Relaxed structures: CoPdSb2

One point defect at a time was put into CoPdSb2: Pd vacancy; Co-on-Sb antisite; O interstitial. The perfect cell has 36 atoms. Its lattice was held, and the atoms relaxed.

CoPdSb2 (P-3m1), relaxed in PBEsol:
{"group": "P-3m1", "cell": {"a": 3.951, "c": 5.343}, "sites": [["Co", "1a", 0, 0, 0], ["Pd", "1b", 0, 0, 0.5], ["Sb", "2d", "1/3", "2/3", 0.782]]}

A neutral Pd vacancy in CoPdSb2 (P-3m1), 36-atom cell, relaxed in PBEsol:
{"group": "R-3m", "cell": {"a": 11.852, "c": 16.03}, "sites": [["Co", "3b", 0, 0, 0.5], ["Co", "6c", 0, 0, 0.1652], ["Co", "18g", 0, 0.3309, 0.5], ["Pd", "6c", 0, 0, 0.3335], ["Pd", "18f", 0, 0.329, 0], ["Sb", "18h", 0.1085, 0.217, 0.0929], ["Sb", "18h", 0.1099, 0.5549, 0.0929], ["Sb", "18h", 0.1107, 0.5554, 0.4283]]}

A neutral Pd vacancy in CoPdSb2 (P-3m1), 36-atom cell, relaxed in r2SCAN:
{"group": "R-3m", "cell": {"a": 11.926, "c": 16.164}, "sites": [["Co", "3b", 0, 0, 0.5], ["Co", "6c", 0, 0, 0.1648], ["Co", "18g", 0, 0.331, 0.5], ["Pd", "6c", 0, 0, 0.3336], ["Pd", "18f", 0, 0.3289, 0], ["Sb", "18h", 0.109, 0.218, 0.094], ["Sb", "18h", 0.1099, 0.555, 0.0938], ["Sb", "18h", 0.1107, 0.5554, 0.4291]]}

A neutral Co-on-Sb antisite in CoPdSb2 (P-3m1), 36-atom cell, spin-polarized, relaxed in PBEsol:
{"group": "R3m", "cell": {"a": 11.852, "c": 16.03}, "sites": [["Co", "3a", 0, 0, 0.9405], ["Co", "9b", 0.109, 0.5545, 0.8893], ["Co", "9b", 0.1105, 0.2209, 0.8902], ["Co", "9b", 0.1105, 0.5553, 0.222], ["Pd", "9b", 0.1016, 0.2033, 0.0523], ["Pd", "9b", 0.1088, 0.2176, 0.7231], ["Pd", "9b", 0.1108, 0.5554, 0.0562], ["Sb", "3a", 0, 0, 0.2942], ["Sb", "3a", 0, 0, 0.6252], ["Sb", "9b", 0.2186, 0.1093, 0.8209], ["Sb", "9b", 0.2208, 0.4415, 0.1477], ["Sb", "9b", 0.2222, 0.4444, 0.8158], ["Sb", "18c", 0.0021, 0.3352, 0.6313]]}

A neutral Co-on-Sb antisite in CoPdSb2 (P-3m1), 36-atom cell, spin-polarized, relaxed in r2SCAN:
{"group": "R3m", "cell": {"a": 11.926, "c": 16.164}, "sites": [["Co", "3a", 0, 0, 0.9406], ["Co", "9b", 0.11, 0.555, 0.889], ["Co", "9b", 0.1106, 0.5553, 0.2228], ["Co", "9b", 0.1106, 0.5553, 0.5564], ["Pd", "9b", 0.1068, 0.2136, 0.0531], ["Pd", "9b", 0.1095, 0.219, 0.7235], ["Pd", "9b", 0.1105, 0.5553, 0.0563], ["Sb", "3a", 0, 0, 0.2939], ["Sb", "3a", 0, 0, 0.626], ["Sb", "9b", 0.2192, 0.1096, 0.8213], ["Sb", "9b", 0.2203, 0.1101, 0.1476], ["Sb", "9b", 0.2221, 0.4442, 0.15], ["Sb", "18c", 0.0013, 0.3344, 0.63]]}

A neutral O interstitial in CoPdSb2 (P-3m1), 36-atom cell, relaxed in PBEsol:
{"group": "R3m", "cell": {"a": 11.852, "c": 16.03}, "sites": [["Co", "9b", 0.1057, 0.2113, 0.2165], ["Co", "9b", 0.1096, 0.2192, 0.8858], ["Co", "9b", 0.1109, 0.2218, 0.5516], ["O", "3a", 0, 0, 0.2097], ["Pd", "9b", 0.0964, 0.5482, 0.0533], ["Pd", "9b", 0.1068, 0.5534, 0.7185], ["Pd", "9b", 0.1087, 0.2174, 0.717], ["Sb", "3a", 0, 0, 0.3337], ["Sb", "3a", 0, 0, 0.6225], ["Sb", "3a", 0, 0, 0.9634], ["Sb", "9b", 0.2172, 0.4343, 0.8068], ["Sb", "9b", 0.218, 0.109, 0.8148], ["Sb", "9b", 0.2187, 0.4375, 0.15], ["Sb", "18c", 0.0006, 0.3325, 0.2896]]}

A neutral O interstitial in CoPdSb2 (P-3m1), 36-atom cell, relaxed in r2SCAN:
{"group": "R3m", "cell": {"a": 11.926, "c": 16.164}, "sites": [["Co", "9b", 0.1048, 0.2096, 0.2157], ["Co", "9b", 0.1094, 0.2189, 0.885], ["Co", "9b", 0.1108, 0.2216, 0.5515], ["O", "3a", 0, 0, 0.2172], ["Pd", "9b", 0.0951, 0.5475, 0.0527], ["Pd", "9b", 0.107, 0.5535, 0.7181], ["Pd", "9b", 0.1093, 0.2186, 0.7166], ["Sb", "3a", 0, 0, 0.3389], ["Sb", "3a", 0, 0, 0.6224], ["Sb", "3a", 0, 0, 0.9623], ["Sb", "9b", 0.2171, 0.4342, 0.8067], ["Sb", "9b", 0.2179, 0.4359, 0.1514], ["Sb", "9b", 0.2181, 0.109, 0.815], ["Sb", "18c", 0.0001, 0.3321, 0.2885]]}
